Cubic PdGa2F6 from first principles

PdGa2F6 was built from PdTl2F6 (Fm-3m; itself a constructed crystal) by replacing Tl by Ga.

r2SCAN: meta-GGA DFT (our DFT code), gave the structure
HSE06: hybrid DFT (VASP), at the r2SCAN geometry
PBEsol: plane-wave DFT (our DFT code), relaxed for itself

Computing times, on virtual CPUs of a shared AMD EPYC server
Method | k-points | One run
r2SCAN (our DFT code) | 5×5×5 | 20 s on 1 CPU
PBEsol (our DFT code) | 5×5×5 | 14 s on 1 CPU
mBJ (VASP) | 5×5×5 | not given
TASK (VASP) | 5×5×5 | not given
HSE06 (VASP) | 3×3×3 | not given
DD-RSH-CAM (VASP) | 3×3×3 | not given
One run is the wall time to compute the 9-atom cell from scratch, at fixed geometry with those k-points, plus any analysis of its bands, orbitals and charges, which differs between methods. One run of DD-RSH-CAM (VASP) leaves out the run for its permittivity.

A machine-learned potential finds that this structure, once disturbed, distorts and gains at least 384 meV per atom.

data_PdGa2F6
_symmetry_space_group_name_H-M 'Fm-3m'
_symmetry_Int_Tables_number 225
_cell_length_a 8.202
_cell_length_b 8.202
_cell_length_c 8.202
_cell_angle_alpha 90
_cell_angle_beta 90
_cell_angle_gamma 90
loop_
_atom_site_label
_atom_site_fract_x
_atom_site_fract_y
_atom_site_fract_z
F1 0 0 0.2336
Pd1 0 0 0
Ga1 0.25 0.25 0.25

Pd has 6 F at 1.92 Å.

Property | r2SCAN | HSE06 | PBEsol
Band gap (eV) | 1.57 | 2.48 | 1.21
Formation energy (eV/atom) | −1.532 | n/a | −1.402
Volume per atom (Å³) | 15.32 | n/a | 15.00
Bulk modulus (GPa) | n/a | n/a | 25
Harmonic-mean electron mass (m_e) | 1.531 | n/a | 1.372
Harmonic-mean hole mass (m_e) | 1.90 | n/a | 1.86

In r2SCAN the gap is direct; the valence edge is mainly Ga s and F p; the conduction edge is mainly Pd d and F p. In VASP, PBEsol gives a band gap of 1.06 eV (while in our DFT code it gives 1.21 eV). mBJ in the program VASP disagrees on the harmonic-mean electron mass, giving 2.600 m_e. The hybrid DD-RSH-CAM in the program VASP disagrees on the band gap, giving 3.95 eV.

At 0 K, r2SCAN finds it unstable, with imaginary vibration at the zone centre (down to 45i cm⁻¹).